Relaxed point defects in YBiV2O8 (I-4m2)

Each is one defect in a periodic cell, named by the atoms that it adds and removes. Nearby atoms may have rearranged, and its site needn't be the most stable one. Unless it was free, the lattice is the bulk crystal's, which may come from another functional.

One O vacancy (Bi4O31V8Y4, charge +1, atomic moments summing to 0.9 μB), loosely relaxed in r2SCAN:
47
Lattice="0 7.2192 -6.3616 7.2192 0 -6.3616 -7.2192 0 -6.3616" pbc="T T T"
O 0.372 6.091 -17.091
V -0.137 3.761 -14.33
Bi -3.764 7.153 -14.278
Bi 3.609 7.12 -14.142
O -0.12 2.389 -13.296
O -0.196 5.087 -13.223
V 3.483 3.506 -12.702
O -4.919 7.016 -12.359
O 4.933 7.126 -12.226
O 2.281 7.17 -12.149
O -2.441 3.492 -11.629
O 2.18 3.638 -11.596
Bi -0.124 3.636 -11.161
V -3.654 7.087 -11.157
V 3.627 7.136 -11.077
O 0.127 1.424 -10.841
O -0.043 6.038 -10.595
O -3.57 5.749 -10.136
O 2.94 1.123 -10.033
O -3.566 1.25 -10.015
O 3.601 5.793 -10.027
V 1.085 0.27 -9.926
Y -3.73 3.508 -9.527
Y 3.468 3.53 -9.537
O -1.47 3.567 -9.056
O 5.747 3.741 -9.054
O 1.213 3.611 -9.016
O -5.995 3.768 -9.039
O 1.07 0.081 -8.218
V -0.146 3.626 -7.953
O -3.864 2.207 -7.474
O 3.543 2.203 -7.524
O -3.611 4.818 -7.451
O 3.453 4.822 -7.456
O -0.175 5.006 -6.907
O -0.156 2.315 -6.846
Y 7.156 0.069 -6.397
V 3.48 3.497 -6.37
Y 0.025 0.095 -6.227
O -2.284 0.103 -5.824
O -2.467 3.362 -5.203
O 2.179 3.467 -5.24
Bi -0.055 3.802 -4.762
O 0.04 1.43 -4.249
V -0.024 0.125 -3.157
O -1.382 0.154 -2.098
O 1.301 0.059 -2.02

One Y vacancy (Bi4O32V8Y3, charge -3), loosely relaxed in r2SCAN:
47
Lattice="0 7.2192 -6.3616 7.2192 0 -6.3616 -7.2192 0 -6.3616" pbc="T T T"
O 0.001 5.801 -16.796
V 0.001 7.217 -15.863
O -1.312 7.218 -14.74
V 0 3.646 -14.348
Bi -3.704 7.216 -14.284
Bi 3.706 7.216 -14.282
O -3.61 4.906 -13.838
O 3.602 4.905 -13.84
O 0.001 5.003 -13.298
O 0.001 2.382 -13.244
Y 0 7.217 -12.728
O -4.838 7.216 -12.215
O -2.217 7.218 -12.16
O 2.217 7.217 -12.16
O 4.839 7.214 -12.215
O -2.307 3.607 -11.618
O 2.31 3.612 -11.617
Bi 0.001 3.512 -11.172
V -3.575 7.216 -11.11
V 3.575 7.215 -11.111
O -0.003 5.906 -10.713
O -0.003 1.409 -10.444
O -3.579 1.369 -10.044
O 3.579 1.37 -10.042
O -3.638 5.843 -10.044
O 3.641 5.842 -10.044
V 0.001 7.218 -9.589
Y -3.61 3.605 -9.548
Y 3.609 3.606 -9.549
O -5.846 3.578 -9.054
O -1.373 3.635 -9.052
O 1.373 3.632 -9.053
O 5.846 3.581 -9.054
O 1.417 7.216 -8.656
O 1.315 0 -8.38
V 0 3.57 -7.985
O -3.606 2.307 -7.477
O 3.609 2.307 -7.476
O -0.001 2.213 -6.935
O 0 4.834 -6.882
V -3.609 3.606 -6.366
V 3.611 3.606 -6.365
O -2.308 3.597 -5.256
O 2.31 3.604 -5.256
Bi 0 3.702 -4.811
O 0 1.31 -4.353
O -1.413 0.002 -2.291

One V vacancy (Bi4O32V7Y4, charge -5), loosely relaxed in r2SCAN:
47
Lattice="0 7.2192 -6.3616 7.2192 0 -6.3616 -7.2192 0 -6.3616" pbc="T T T"
O 0.006 5.933 -16.912
V 0 7.212 -15.841
O -1.354 7.185 -14.776
O 1.354 7.188 -14.775
V 0 3.609 -14.314
Bi -3.61 7.218 -14.315
O -3.576 4.961 -13.85
O 3.576 4.961 -13.853
O 0 2.199 -13.331
O 0 5.019 -13.331
Y -0.003 0.003 -12.681
O -2.279 7.177 -12.202
O 2.275 7.178 -12.199
O -2.319 3.595 -11.714
O 2.32 3.614 -11.714
V -3.612 7.218 -11.135
V 3.608 7.218 -11.133
O -0.012 1.273 -10.623
O 0.006 5.95 -10.621
Bi -0.004 3.612 -10.431
O -3.653 1.332 -10.066
O 3.649 1.331 -10.067
O -3.651 5.886 -10.068
O 3.651 5.885 -10.067
Y -3.611 3.608 -9.588
Y 3.612 3.608 -9.588
O -1.59 3.617 -9.1
O 1.589 3.608 -9.102
O -5.81 3.609 -8.935
O 5.809 3.61 -8.933
Bi 3.608 0 -7.951
O -3.644 2.258 -7.49
O 3.637 2.258 -7.493
O 0.006 2.022 -6.807
O -0.003 5.201 -6.807
V -3.62 3.61 -6.422
V 3.621 3.608 -6.422
Y -0.002 -0.001 -6.319
O -4.945 0.043 -5.84
O 4.941 0.04 -5.839
Bi 0.001 3.61 -5.47
O -2.337 3.599 -5.282
O 2.339 3.618 -5.282
O -0.014 1.29 -4.191
V -0.002 0.013 -3.119
O 1.352 0.037 -2.054
O -1.354 0.032 -2.05

One V vacancy (Bi4O32V7Y4, charge -4, atomic moments summing to 0.9 μB), loosely relaxed in r2SCAN:
47
Lattice="0 7.2192 -6.3616 7.2192 0 -6.3616 -7.2192 0 -6.3616" pbc="T T T"
O 0.005 5.939 -16.936
V 0 7.213 -15.852
O -1.342 7.193 -14.774
O 1.342 7.194 -14.774
V -0.001 3.61 -14.314
O -3.583 4.95 -13.852
O 3.581 4.95 -13.854
O -0.001 2.209 -13.32
O 0 5.01 -13.319
Y -0.002 0.033 -12.688
Y -0.002 7.187 -12.689
O -2.277 7.181 -12.204
O 2.274 7.183 -12.202
O -2.324 3.597 -11.691
O 2.325 3.613 -11.691
O -0.011 1.287 -10.628
O 0.005 5.935 -10.626
Bi -0.003 3.612 -10.449
O -3.648 1.334 -10.064
O 3.645 1.333 -10.064
O -3.646 5.885 -10.065
O 3.647 5.885 -10.065
Y -3.644 3.608 -9.579
Y 3.642 3.609 -9.58
O -1.56 3.619 -9.098
O 1.557 3.609 -9.101
O -5.821 3.61 -8.948
O 5.818 3.61 -8.946
Bi -3.61 0 -7.953
Bi 3.609 -0.001 -7.952
O -3.637 2.269 -7.491
O 3.632 2.27 -7.495
O 0.007 2.051 -6.806
O -0.004 5.168 -6.804
V -3.619 3.61 -6.411
V 3.62 3.608 -6.412
O -4.945 0.038 -5.842
O 4.942 0.036 -5.841
Bi 0 3.608 -5.453
O -2.325 3.6 -5.277
O 2.324 3.617 -5.279
V -3.611 -0.001 -4.772
V 3.608 -0.001 -4.772
O -0.011 1.283 -4.214
V -0.002 0.01 -3.129
O 1.341 0.027 -2.053
O -1.341 0.026 -2.049

One interstitial O atom (Bi4O33V8Y4, charge -1, atomic moments summing to 0.9 μB), loosely relaxed in r2SCAN:
49
Lattice="0 7.2192 -6.3616 7.2192 0 -6.3616 -7.2192 0 -6.3616" pbc="T T T"
O 0.627 6.025 -17.28
O -0.809 5.43 -15.939
V -0.037 7.111 -15.877
O 1.269 7.192 -14.761
V -0.11 3.622 -14.325
Bi 3.604 7.215 -14.33
O -3.605 4.898 -13.84
O 3.548 4.912 -13.846
O 0.08 2.321 -13.185
O -0.154 4.945 -13.198
V 3.57 3.617 -12.715
O 2.266 7.203 -12.226
O 4.95 7.174 -12.212
O -2.347 3.527 -11.611
O 2.267 3.613 -11.6
O 4.861 3.633 -11.594
O -4.942 3.657 -11.586
Bi -0.045 3.558 -11.14
V 3.598 7.209 -11.144
O -0.103 1.208 -10.675
O -0.015 5.912 -10.657
O -3.629 1.34 -10.067
O -3.616 5.875 -10.071
O 3.552 5.878 -10.059
O 3.55 1.343 -10.047
Y -3.665 3.606 -9.537
Y 3.567 3.607 -9.531
O -5.957 3.596 -9.038
O -1.403 3.586 -9.029
O 1.303 3.609 -9.036
O 5.719 3.198 -8.857
O -1.29 0.274 -8.328
Bi -3.56 0.028 -7.967
V -0.049 3.608 -7.958
O -3.636 2.314 -7.477
O 3.454 2.278 -7.439
O 0.007 2.302 -6.866
O -0.08 4.976 -6.911
Y -0.014 0.035 -6.353
Y -7.185 0.05 -6.405
V 3.564 3.597 -6.356
O -4.892 0.085 -5.941
O -2.261 0.021 -5.811
V -3.628 0.013 -4.78
Bi 0.007 3.786 -4.745
O 0.029 1.302 -4.324
V -0.002 0.017 -3.204
O -1.312 0.043 -2.075
O 1.308 0.021 -2.089

One interstitial Y atom (Bi4O32V8Y5, charge +3), loosely relaxed in r2SCAN:
49
Lattice="0 7.2192 -6.3616 7.2192 0 -6.3616 -7.2192 0 -6.3616" pbc="T T T"
O -0.477 6.093 -17.069
O 1.207 7.024 -15.222
V 0.113 3.681 -14.342
Bi -3.689 7.207 -14.349
O -3.416 4.915 -13.759
O 0.211 2.341 -13.292
O -0.059 4.988 -13.251
V -3.435 3.581 -12.688
Y -0.051 7.19 -12.742
O 2.171 7.199 -12.246
O -5.005 7.201 -11.987
O 2.334 3.758 -11.636
O -2.157 3.495 -11.549
O -4.744 3.622 -11.547
Bi 0.095 3.679 -11.123
V 3.5 7.215 -11.142
O -0.205 1.44 -10.731
Y -5.6 5.445 -10.689
O -0.069 5.908 -10.641
O -3.516 5.942 -10.122
O -3.69 1.306 -10.026
O 3.691 1.441 -9.989
O 3.584 5.901 -10.033
V -0.303 0.183 -9.59
Y -3.32 3.466 -9.47
Y 3.68 3.672 -9.485
V -0.09 7.174 -9.514
O 5.982 3.528 -9.045
O 1.469 3.651 -8.982
O -5.73 3.887 -9.046
O -1.168 3.773 -8.933
O -1.403 7.216 -8.406
O 1.2 7.209 -8.406
O -1.433 0.249 -8.317
Bi 3.575 0.037 -7.888
V 0.178 3.725 -7.876
O -3.67 2.298 -7.472
O 3.692 2.301 -7.451
O -3.459 4.91 -7.497
O 0.062 2.294 -6.868
O 0.268 5.019 -6.711
Y 7.034 0.163 -6.426
V -3.617 3.625 -6.388
O 4.806 0.063 -5.904
O -2.257 0.19 -5.884
O -2.343 3.475 -5.203
Bi -0.295 3.255 -4.843
V -3.496 0.179 -4.747
O -0.103 1.217 -4.347

One interstitial Y atom (Bi4O32V8Y5, charge +2, atomic moments summing to 0.9 μB), loosely relaxed in r2SCAN:
49
Lattice="0 7.2192 -6.3616 7.2192 0 -6.3616 -7.2192 0 -6.3616" pbc="T T T"
O -0.46 6.074 -17.072
O 1.191 7.038 -15.198
V 0.123 3.683 -14.346
Bi -3.694 7.204 -14.287
O -3.407 4.914 -13.773
O 0.221 2.343 -13.296
O -0.036 4.991 -13.256
Y -0.067 7.195 -12.756
V -3.425 3.593 -12.685
O 2.156 7.204 -12.218
O -5.059 7.18 -12.077
O -4.745 3.643 -11.56
O 2.352 3.734 -11.62
O -2.145 3.513 -11.546
Bi 0.103 3.675 -11.128
O -0.203 1.442 -10.734
Y -5.531 5.515 -10.715
O -0.111 5.905 -10.652
O -3.691 1.332 -10.034
O -3.52 5.906 -10.027
O 3.594 5.898 -10.046
O 3.604 1.451 -9.901
V -0.305 0.171 -9.604
Y -3.336 3.506 -9.47
Y 3.684 3.667 -9.477
V -0.112 7.175 -9.526
O -5.737 3.881 -9.06
O 5.988 3.529 -9.047
O 1.467 3.669 -8.984
O -1.173 3.737 -8.943
O 1.186 7.195 -8.442
O -1.439 0.254 -8.342
Bi 3.57 0.026 -7.923
V 0.168 3.71 -7.882
O -3.662 2.296 -7.469
O -3.444 4.9 -7.459
O 3.711 2.307 -7.426
O 0.077 2.292 -6.859
O 0.224 5.012 -6.743
Y 7.068 0.159 -6.424
V -3.598 3.609 -6.373
O -2.263 0.092 -5.958
O 4.816 0.072 -5.894
O -2.317 3.44 -5.194
V 3.504 0.009 -4.773
Bi -0.25 3.283 -4.829
V -3.476 0.223 -4.74
O -0.138 1.228 -4.348
O -1.408 0.013 -2.037

One interstitial V atom (Bi4O32V9Y4, charge +5), loosely relaxed in r2SCAN:
49
Lattice="0 7.2192 -6.3616 7.2192 0 -6.3616 -7.2192 0 -6.3616" pbc="T T T"
O -0.192 5.92 -17.001
O 1.208 7.028 -14.741
Bi 3.314 6.912 -14.52
V 0.095 3.714 -14.25
O -0.025 2.233 -13.185
O 0.084 4.998 -13.182
Y -6.929 7.065 -12.582
O -4.81 7.095 -12.276
O -2.191 3.321 -12.156
O 2.359 7.184 -12.233
O 2.288 3.607 -11.622
O -4.886 3.705 -11.56
V -3.497 7.177 -11.169
Bi 0.077 3.646 -10.983
O 0.192 1.295 -10.66
O -0.157 5.987 -10.54
O 3.812 5.914 -10.218
O -3.716 1.332 -10.08
O 3.556 1.277 -10.102
O -3.5 5.789 -10.091
Y 3.556 3.612 -9.655
V -0.064 0.023 -9.544
Y -3.637 3.544 -9.473
O -1.364 3.537 -9.087
O 1.315 3.658 -9.044
O -5.909 3.752 -9.039
O 5.753 3.364 -8.595
O -1.343 0.221 -8.451
O 1.226 7.207 -8.395
Bi -3.573 0.029 -7.98
V -0.047 3.613 -7.974
O 3.618 2.229 -7.573
O 3.447 4.891 -7.574
O -3.685 2.247 -7.477
O -3.566 4.821 -7.479
V 5.402 1.864 -7.198
O 0.067 2.311 -6.866
O -0.105 4.945 -6.867
V 3.463 3.655 -6.449
Y 0.022 0.053 -6.35
V -3.603 3.528 -6.342
O 5.105 0.58 -5.983
O -2.19 0.033 -5.896
O -2.312 3.477 -5.201
Bi -0.021 3.623 -4.888
V 3.685 0.07 -4.829
O 0.244 1.337 -4.321
V -0.007 0.125 -3.181
O -1.406 0.624 -2.043

One interstitial V atom (Bi4O32V9Y4, charge +4, atomic moments summing to 0.9 μB), loosely relaxed in r2SCAN:
49
Lattice="0 7.2192 -6.3616 7.2192 0 -6.3616 -7.2192 0 -6.3616" pbc="T T T"
O -0.137 5.915 -17.001
O 1.24 7.068 -14.74
Bi 3.359 6.95 -14.455
V 0.097 3.697 -14.25
O 0.049 2.259 -13.168
O 0.063 5.001 -13.202
Y -7.006 7.098 -12.607
O -4.85 7.128 -12.259
O -2.193 3.301 -12.189
O 2.349 7.159 -12.239
O 2.285 3.62 -11.609
O -4.899 3.707 -11.552
V -3.527 7.188 -11.163
Bi 0.067 3.626 -11.013
O 0.159 1.306 -10.639
O -0.16 5.979 -10.547
O 3.847 5.922 -10.212
O 3.571 1.293 -10.089
O -3.699 1.35 -10.08
O -3.515 5.806 -10.08
Y 3.551 3.632 -9.643
V -0.04 0.014 -9.536
Y -3.647 3.553 -9.477
O -1.375 3.539 -9.09
O 1.298 3.66 -9.05
O -5.904 3.731 -9.041
O 5.751 3.335 -8.642
O -1.318 0.166 -8.43
O 1.275 7.163 -8.415
Bi -3.576 0.03 -7.997
V -0.058 3.613 -7.978
O 3.526 2.261 -7.563
O 3.45 4.907 -7.571
O -3.688 2.258 -7.469
O -3.579 4.826 -7.482
V 5.407 1.927 -7.269
O 0.051 2.309 -6.868
O -0.105 4.945 -6.876
V 3.446 3.651 -6.457
Y 0.023 0.047 -6.34
V -3.611 3.539 -6.338
O 5.069 0.481 -5.972
O -2.208 0.03 -5.885
O -2.315 3.489 -5.209
Bi -0.01 3.62 -4.884
V 3.705 0.08 -4.845
O 0.235 1.336 -4.314
V 0.02 0.108 -3.175
O -1.322 0.552 -1.993

One interstitial Bi atom (Bi5O32V8Y4, charge +5), loosely relaxed in r2SCAN:
49
Lattice="0 7.2192 -6.3616 7.2192 0 -6.3616 -7.2192 0 -6.3616" pbc="T T T"
O -0.152 6.073 -16.73
Bi -1.786 5.63 -14.947
O 1.674 7.128 -14.661
V 0.094 3.445 -14.345
O 3.652 5.135 -13.929
O -0.084 4.954 -13.455
O 0.084 2.199 -13.217
V 3.563 3.816 -12.738
Y 7.148 7.207 -12.674
O -2.252 7.131 -12.386
O -4.944 7.183 -12.183
O 2.207 7.16 -12.043
O -2.341 3.368 -11.739
O 2.243 3.747 -11.679
V -3.503 7.058 -11.208
Bi -0.068 3.673 -11.093
V 3.594 7.165 -11.124
O 0.454 1.422 -10.755
O -0.054 5.99 -10.686
O -3.474 5.705 -10.224
O 3.742 5.725 -10.157
O 3.729 1.099 -9.96
O -3.616 1.253 -10.006
Y 3.395 3.326 -9.665
Y -3.603 3.559 -9.633
V 0.436 0.263 -9.533
O -5.854 3.47 -9.1
O -1.369 3.608 -9.057
O 1.257 3.655 -9.079
O 5.861 3.494 -9.033
O -0.843 0.571 -8.458
O -1.421 7.171 -8.393
Bi 3.748 0.002 -7.974
V -0.049 3.67 -7.952
Bi -4.011 0.405 -7.833
O 3.409 2.056 -7.572
O 3.607 4.674 -7.59
O -3.776 2.502 -7.507
O -0.062 5.004 -6.854
O 0.061 2.376 -6.799
V 3.554 3.394 -6.421
Y 0.094 0.143 -6.31
O 4.842 0.072 -6.012
O -2.394 3.544 -5.287
O 2.29 3.537 -5.294
Bi 0.032 3.604 -4.873
O -0.11 1.354 -4.276
V -0.116 0.038 -3.208
O 1.149 0.074 -2.029

One interstitial Bi atom (Bi5O32V8Y4, charge +2, atomic moments summing to 0.9 μB), loosely relaxed in r2SCAN:
49
Lattice="0 7.2192 -6.3616 7.2192 0 -6.3616 -7.2192 0 -6.3616" pbc="T T T"
O -0.592 6.184 -17.016
O 1.122 7.084 -15.089
V 0.092 3.641 -14.337
Bi -3.694 7.156 -14.298
O -3.383 4.892 -13.775
O 0.116 2.328 -13.258
O -0.034 4.996 -13.29
Y -0.015 7.218 -12.79
V -3.45 3.576 -12.686
O 2.183 7.147 -12.222
O -5.011 7.102 -12.054
O -2.176 3.448 -11.552
O -4.775 3.648 -11.568
O 2.331 3.685 -11.623
Bi 0.082 3.718 -11.148
V 3.521 7.188 -11.143
O -0.094 1.493 -10.754
O -0.116 5.955 -10.642
Bi -5.506 5.551 -10.516
O 3.614 5.863 -10.053
O -3.723 1.288 -10.044
O -3.429 5.889 -10.04
O 3.619 1.429 -9.902
V -0.342 0.277 -9.587
Y -3.336 3.416 -9.465
Y 3.679 3.64 -9.489
O 5.985 3.531 -9.078
O -5.703 3.687 -8.962
O -1.185 3.668 -8.996
O 1.461 3.758 -8.994
O -1.494 0.441 -8.36
O 1.205 7.206 -8.415
Bi 3.623 0.044 -7.908
V 0.143 3.718 -7.918
O -3.469 4.857 -7.488
O -3.659 2.24 -7.447
O 3.649 2.293 -7.434
O 0.119 2.309 -6.882
O 0.067 5.023 -6.799
Y 7.086 0.136 -6.403
V -3.619 3.58 -6.383
O -2.197 0.072 -5.982
O 4.827 0.082 -5.917
O -2.334 3.432 -5.211
Bi -0.245 3.337 -4.874
V -3.393 0.227 -4.764
O -0.04 1.273 -4.36
V -0.075 0.014 -3.17
O -1.387 0.097 -2.055

O in place of one Y atom (Bi4O33V8Y3, charge +1, atomic moments summing to 1.8 μB), loosely relaxed in r2SCAN:
48
Lattice="0 7.2192 -6.3616 7.2192 0 -6.3616 -7.2192 0 -6.3616" pbc="T T T"
O 0.17 5.713 -16.742
V 0.13 7.151 -15.97
V -0.037 3.496 -14.293
Bi -3.725 7.188 -14.28
Bi 3.759 7.181 -14.272
O 3.555 4.92 -13.862
O -0.005 4.876 -13.301
O -0.466 2.069 -13.016
V 3.56 3.609 -12.732
O 0.248 1.111 -12.359
O 4.864 7.129 -12.273
O -4.771 7.136 -12.198
O -2.147 7.16 -12.185
O 2.219 3.559 -11.667
O 4.846 3.617 -11.593
O -2.352 3.699 -11.627
V -3.489 7.182 -11.101
V 3.574 7.191 -11.142
O -0.052 1.297 -11.018
Bi -0.053 3.868 -11.003
O 0.129 5.959 -10.71
O -3.55 1.333 -10.078
O 3.569 5.842 -10.051
O 3.626 1.344 -10.044
O -3.585 5.846 -9.977
Y -3.625 3.579 -9.552
Y 3.552 3.578 -9.556
O 1.294 3.6 -9.095
O -1.364 3.65 -9.096
O 5.871 3.518 -8.973
O -5.906 3.408 -8.901
O -1.184 0.017 -8.566
O 1.395 0.081 -8.472
V -0.033 3.598 -7.954
O -3.595 2.302 -7.478
O 3.603 2.25 -7.485
O 3.505 4.852 -7.502
O -0.043 2.24 -6.898
O -0.023 4.867 -6.873
Y 0.038 0.013 -6.412
V 3.559 3.574 -6.362
O 2.235 0.007 -5.868
O 2.271 3.551 -5.221
Bi -0.05 3.574 -4.901
O 0.006 1.311 -4.338
V 0.028 0.06 -3.169
O -1.396 0.004 -2.265
O 1.364 0.173 -2.144

O in place of one Y atom (Bi4O33V8Y3, charge -1), loosely relaxed in r2SCAN:
48
Lattice="0 7.2192 -6.3616 7.2192 0 -6.3616 -7.2192 0 -6.3616" pbc="T T T"
O -0.024 5.774 -16.85
V -0.07 7.11 -15.798
O -1.388 7.037 -14.65
O 1.224 7.037 -14.674
V 0.115 3.334 -14.304
O -3.578 4.97 -13.842
O 0.046 4.679 -13.294
O 0.408 2.038 -12.965
O 0.619 0.623 -12.725
V -3.56 3.665 -12.726
V 3.688 3.694 -12.725
Y -0.101 7.118 -12.727
O -2.252 3.642 -11.612
O -4.858 3.653 -11.607
O 2.386 3.711 -11.62
O 4.971 3.665 -11.569
Bi 0.049 3.534 -10.986
O -0.19 5.834 -10.801
O -0.047 1.388 -10.217
O -3.885 5.96 -10.156
O 3.448 1.42 -10.078
O 3.68 5.91 -10.059
O -3.591 1.417 -10.049
V -0.11 7.153 -9.651
Y -3.542 3.666 -9.559
Y 3.66 3.682 -9.535
O -5.808 3.467 -9.021
O 1.413 3.635 -9.046
O -1.315 3.673 -9.034
O 5.954 3.33 -8.932
O 1.385 7.169 -8.868
O -1.45 7.216 -8.607
Bi -3.689 0.053 -8.106
V 0.048 3.519 -7.95
Bi 3.657 0.037 -7.89
O -3.535 2.393 -7.471
O 3.64 2.368 -7.483
O -3.542 4.975 -7.522
O 0.007 2.142 -6.939
O 0.075 4.779 -6.841
O -5.187 0.386 -6.127
O 4.781 0.085 -5.894
O 2.147 0.004 -5.797
O -2.54 0.057 -5.798
V -3.888 0.119 -4.789
V 3.522 0.052 -4.784
Bi 0.034 3.664 -4.845
O -0.168 1.225 -4.418

O in place of one Y atom (Bi4O33V8Y3, charge -3), loosely relaxed in r2SCAN:
48
Lattice="0 7.2192 -6.3616 7.2192 0 -6.3616 -7.2192 0 -6.3616" pbc="T T T"
O 0 5.807 -16.773
V 0.013 7.217 -15.843
O -1.284 7.215 -14.693
O 1.3 7.208 -14.692
V -0.027 3.658 -14.309
O -3.631 4.918 -13.812
O 3.624 4.909 -13.812
O -0.01 5.02 -13.266
O -0.061 2.412 -13.19
V -3.629 3.618 -12.698
V 3.59 3.614 -12.695
Y 0.019 7.217 -12.685
O -4.804 7.215 -12.2
O 2.236 7.208 -12.086
O -2.329 3.647 -11.589
O 2.284 3.678 -11.593
Bi -0.025 3.521 -11.136
O -0.063 5.893 -10.684
O 0.018 1.406 -10.413
O -3.465 1.381 -10.031
O 3.421 1.404 -10.035
O -3.763 5.832 -10.032
O 3.785 5.844 -10.039
Y -3.636 3.609 -9.522
Y 3.58 3.621 -9.521
O -5.87 3.567 -9.009
O -1.396 3.61 -9.027
O 5.826 3.595 -9.025
O 1.346 3.67 -9.006
O 1.692 7.158 -8.94
Bi 3.605 0.006 -7.867
V -0.032 3.556 -7.948
O 0.587 7.174 -7.933
Bi -3.537 0.009 -7.83
O 3.605 2.322 -7.452
O -3.649 2.316 -7.448
O 0.004 2.188 -6.915
O -0.093 4.793 -6.82
O 4.857 0.017 -5.883
O -2.209 0.025 -5.757
O -2.332 3.548 -5.222
O 2.284 3.581 -5.232
Bi -0.025 3.691 -4.775
V -3.587 0.01 -4.69
V 3.641 0.003 -4.718
O 0.007 1.324 -4.324
V -0.137 0.001 -3.228
O -1.719 0.051 -2.628

O in place of one Y atom (Bi4O33V8Y3, charge -5), loosely relaxed in r2SCAN:
48
Lattice="0 7.2192 -6.3616 7.2192 0 -6.3616 -7.2192 0 -6.3616" pbc="T T T"
O -0.018 5.793 -16.686
V -0.006 3.681 -14.289
O -0.009 2.461 -13.163
O -0.006 5.04 -13.246
V -3.621 3.622 -12.709
V 3.599 3.602 -12.709
O -2.193 7.204 -12.069
O 2.303 3.743 -11.603
O -2.312 3.77 -11.622
Bi -0.006 3.618 -11.066
V -3.529 7.214 -10.991
V 3.515 7.213 -10.99
O 0.016 5.842 -10.621
O -0.018 1.43 -10.325
O 3.363 1.446 -10.061
O -3.281 1.456 -10.108
O -3.884 5.761 -10.081
O 3.962 5.75 -10.123
Y -3.613 3.601 -9.538
Y 3.606 3.616 -9.539
O 1.981 7.185 -9.511
V -0.031 0.004 -9.403
O -1.861 7.187 -9.312
O -5.848 3.586 -8.996
O -1.384 3.64 -8.994
O 1.37 3.632 -8.991
O 5.837 3.575 -8.998
O -1.333 0.006 -8.27
O 1.282 0.007 -8.282
Bi -3.81 0.001 -7.913
V -0.009 3.542 -7.924
Bi 3.699 0.003 -7.845
O -3.745 2.32 -7.476
O 3.72 2.329 -7.46
O -3.512 4.897 -7.46
O 3.467 4.903 -7.478
O -0.005 2.191 -6.87
O -0.016 4.778 -6.813
Y 0 0.001 -6.227
O 4.744 0.004 -5.863
O -4.76 0.013 -5.819
O 2.207 0.002 -5.787
O -2.31 3.442 -5.263
O 2.299 3.472 -5.247
Bi -0.011 3.62 -4.707
O 0.005 1.38 -4.24
V -0.035 0.003 -3.07
O 0.201 0.044 -1.456

O in place of one Y atom (Bi4O33V8Y3, charge -2, atomic moments summing to 0.9 μB), loosely relaxed in r2SCAN:
48
Lattice="0 7.2192 -6.3616 7.2192 0 -6.3616 -7.2192 0 -6.3616" pbc="T T T"
O 0.041 5.832 -16.848
V 0.065 7.215 -15.888
O 1.338 7.199 -14.718
V -0.029 3.655 -14.339
O -3.575 4.927 -13.801
O 3.61 4.915 -13.827
O -0.018 5.002 -13.269
O -0.051 2.37 -13.245
V -3.624 3.615 -12.704
V 3.594 3.623 -12.702
Y 0.058 7.213 -12.716
O -4.771 7.21 -12.196
O 2.246 7.196 -12.119
O -2.333 3.588 -11.586
O 4.884 3.595 -11.582
O 2.279 3.662 -11.61
Bi -0.02 3.473 -11.183
O -0.039 5.913 -10.663
O 0.07 1.385 -10.478
O -3.595 1.367 -9.992
O 3.395 1.407 -10.044
O -3.763 5.838 -10.035
O 3.671 5.86 -9.995
Y -3.641 3.611 -9.527
Y 3.579 3.622 -9.525
O -1.39 3.577 -9.052
O 5.833 3.612 -9.052
O -5.876 3.577 -9.032
O 1.339 3.68 -9.03
O 1.495 7.085 -8.592
O -1.234 0.001 -8.369
V -0.032 3.553 -7.977
Bi -3.391 0.014 -7.781
Bi 3.593 0.006 -7.85
O 0.477 7.172 -7.705
O 3.575 2.324 -7.465
O -3.613 2.313 -7.442
O 0.012 2.204 -6.912
O -0.095 4.83 -6.875
O -2.18 0.043 -5.794
O 4.872 0.024 -5.817
O 2.28 3.62 -5.25
Bi -0.02 3.741 -4.813
V -3.57 0.016 -4.676
V 3.616 0.003 -4.697
O 0.082 1.298 -4.286
V -0.161 0 -3.24
O -1.753 0.081 -2.726

O in place of one Y atom (Bi4O33V8Y3, charge -4, atomic moments summing to 0.9 μB), loosely relaxed in r2SCAN:
48
Lattice="0 7.2192 -6.3616 7.2192 0 -6.3616 -7.2192 0 -6.3616" pbc="T T T"
O -0.086 5.821 -16.769
O 1.283 7.204 -14.706
V -0.033 3.636 -14.293
O -3.63 4.917 -13.81
O 3.685 4.93 -13.78
O -0.09 5.014 -13.288
O -0.022 2.435 -13.125
V -3.643 3.629 -12.693
V 3.601 3.624 -12.68
Y -0.056 7.203 -12.676
O 2.205 7.066 -12.169
O -4.912 7.194 -12.12
O -4.939 3.636 -11.572
O -2.342 3.595 -11.575
O 2.302 3.683 -11.565
Bi -0.04 3.606 -11.095
V 3.549 7.154 -11.073
O -0.191 5.919 -10.749
O -0.05 1.455 -10.348
O 4.005 5.714 -10.249
O -3.686 1.327 -9.985
O 3.534 1.379 -9.977
O -3.65 5.829 -10
Y -3.638 3.587 -9.511
Y 3.585 3.63 -9.513
V -0.056 0.02 -9.444
O 1.77 6.403 -9.363
O 5.822 3.507 -9.005
O -1.404 3.629 -8.993
O 1.342 3.593 -9.002
O -5.87 3.657 -8.999
O -1.413 7.17 -8.67
O -1.343 0.04 -8.319
Bi 3.674 0.017 -7.866
Bi -4.012 0.071 -7.892
V -0.022 3.552 -7.932
O -3.711 2.351 -7.456
O 3.538 2.331 -7.44
O -0.001 2.206 -6.885
O -0.005 4.828 -6.833
O 4.775 0.204 -5.844
O -2.279 0.057 -5.731
O -2.302 3.444 -5.253
V -3.608 0.001 -4.686
Bi -0.025 3.737 -4.744
O 0.018 1.281 -4.332
V 0.059 0.007 -3.165
O 1.102 0.771 -1.853
